Relaxed surfaces of BaMg2P2 (P-3m1)

Miller indices refer to the conventional cell with roughly a = 4.4 Å, c = 7.6 Å. A slab's termination, or an adsorbate's site, needn't be the most stable one. Unless it was free, the lattice is the bulk crystal's, which may come from another functional.

A (10-11) slab (5 Ba, 10 Mg and 10 P atoms), relaxed in r2SCAN+rVV10:
25
Lattice="4.3544 0 0 2.1772 8.4671 0 0 0 31.2599" pbc="T T F"
Mg 2.177 2.029 8.283
P 4.354 0.804 8.67
Ba 4.354 6.789 8.776
P 2.177 4.396 9.122
Mg 4.354 3.207 9.945
Mg 4.354 0.337 11.256
P 4.354 7.552 12.006
Ba 2.177 5.124 12.269
P 4.354 2.662 12.483
Mg 2.177 1.424 13.23
Mg 4.354 7.113 14.638
P 2.177 5.882 15.44
Ba 4.354 3.429 15.63
P 2.177 0.975 15.82
Mg 2.177 8.211 16.622
Mg 2.177 5.433 18.03
P 4.354 4.195 18.776
Ba 2.177 1.733 18.991
P 2.177 7.772 19.254
Mg 4.354 6.52 20.004
Mg 4.354 3.65 21.315
P 2.177 2.461 22.138
Ba 4.354 0.068 22.484
P 4.354 6.053 22.59
Mg 2.177 4.828 22.977

A (20-21) slab (12 Ba, 24 Mg and 24 P atoms), relaxed in r2SCAN+rVV10:
60
Lattice="8.7088 0 0 2.1772 15.6238 0 0 0 26.7786" pbc="T T F"
Ba 2.184 15.175 7.844
Mg 8.736 10.773 8.344
Mg 4.325 10.768 8.373
P 4.285 13.224 8.699
P 8.777 13.23 8.67
P 6.536 9.687 8.949
P 2.171 9.619 9.021
Ba 4.362 7.296 9.609
Ba 8.698 7.32 9.633
Mg 6.54 12.381 9.605
Mg 2.166 12.231 9.794
Mg 2.216 2.591 10.178
Mg 6.489 2.581 10.207
P 2.177 5.061 10.48
P 6.53 5.051 10.497
P 8.714 1.438 10.665
P 4.344 1.516 10.902
Mg 8.714 4.099 11.529
Ba 4.4 14.7 11.516
Ba 8.663 14.696 11.512
Mg 4.346 4.094 11.607
Mg 2.169 9.79 11.641
Mg 6.538 9.839 11.56
P 6.54 12.362 12.289
P 2.166 12.342 12.376
P 4.369 8.741 12.55
P 8.692 8.786 12.624
Mg 4.366 11.292 13.274
Mg 8.695 11.322 13.332
Mg 8.722 1.572 13.447
Ba 2.174 6.444 13.388
Ba 6.534 6.449 13.391
Mg 4.343 1.601 13.505
P 8.725 4.108 14.154
P 4.34 4.152 14.228
P 6.543 0.551 14.402
P 2.169 0.531 14.49
Mg 6.54 3.103 15.137
Mg 2.171 3.054 15.219
Mg 4.362 8.8 15.172
Mg 8.703 8.794 15.249
Ba 2.223 13.821 15.267
Ba 6.486 13.817 15.262
P 4.365 11.377 15.876
P 8.703 11.455 16.113
P 2.179 7.843 16.281
P 6.532 7.832 16.298
Mg 2.219 10.312 16.572
Mg 6.492 10.302 16.601
Mg 6.543 0.662 16.984
Ba 8.72 5.573 17.146
Mg 2.169 0.512 17.174
Ba 4.347 5.598 17.17
P 2.173 3.207 17.83
P 6.538 3.274 17.758
P 6.601 15.294 18.079
P 10.818 15.287 18.109
Mg 4.383 2.126 18.405
Mg 8.681 2.121 18.435
Ba 8.702 13.342 18.934

A (10-12) slab (12 Ba, 24 Mg and 24 P atoms), relaxed in r2SCAN+rVV10:
60
Lattice="8.7088 0 0 0 10.6936 0 0 0 31.8402" pbc="T T F"
Ba 0 0.456 7.977
P 2.101 2.521 8.516
P 6.608 2.521 8.516
Mg 4.354 3.586 8.533
Mg 0 3.905 8.516
P 4.354 5.652 10.044
P 0 5.794 10.123
Mg 2.165 4.326 10.47
Mg 6.544 4.326 10.47
Ba 2.238 8.05 10.577
Ba 6.471 8.05 10.577
Mg 2.255 1.178 10.758
Mg 6.454 1.178 10.758
P 0 10.423 11.024
P 4.354 10.416 11.169
P 2.175 2.977 12.694
P 6.534 2.977 12.694
Mg 0 1.576 12.963
Mg 4.354 1.553 13.027
Ba 0 5.37 13.305
Ba 4.354 5.354 13.27
Mg 0 9.172 13.426
Mg 4.354 9.188 13.473
P 2.175 7.756 13.812
P 6.534 7.756 13.812
P 0 0.32 15.275
P 4.354 0.329 15.344
Mg 2.173 9.604 15.673
Mg 6.536 9.604 15.673
Ba 2.172 2.715 15.92
Ba 6.536 2.715 15.92
Mg 2.173 6.519 16.168
Mg 6.536 6.519 16.168
P 4.354 5.101 16.496
P 0 5.109 16.565
P 2.175 8.366 18.028
P 6.534 8.366 18.028
Mg 4.354 6.935 18.367
Mg 0 6.951 18.414
Ba 0 0.059 18.535
Ba 4.354 0.075 18.57
Mg 4.354 3.876 18.813
Mg 0 3.853 18.877
P 2.175 2.452 19.147
P 6.534 2.452 19.147
P 4.354 5.707 20.671
P 0 5.7 20.816
Mg 2.255 4.252 21.082
Mg 6.454 4.252 21.082
Ba 2.238 8.073 21.263
Ba 6.471 8.073 21.263
Mg 2.165 1.104 21.371
Mg 6.544 1.104 21.371
P 0 10.329 21.717
P 4.354 10.471 21.797
Mg 0 1.525 23.324
Mg 4.354 1.843 23.307
P 2.101 2.909 23.324
P 6.608 2.909 23.324
Ba 0 4.974 23.863
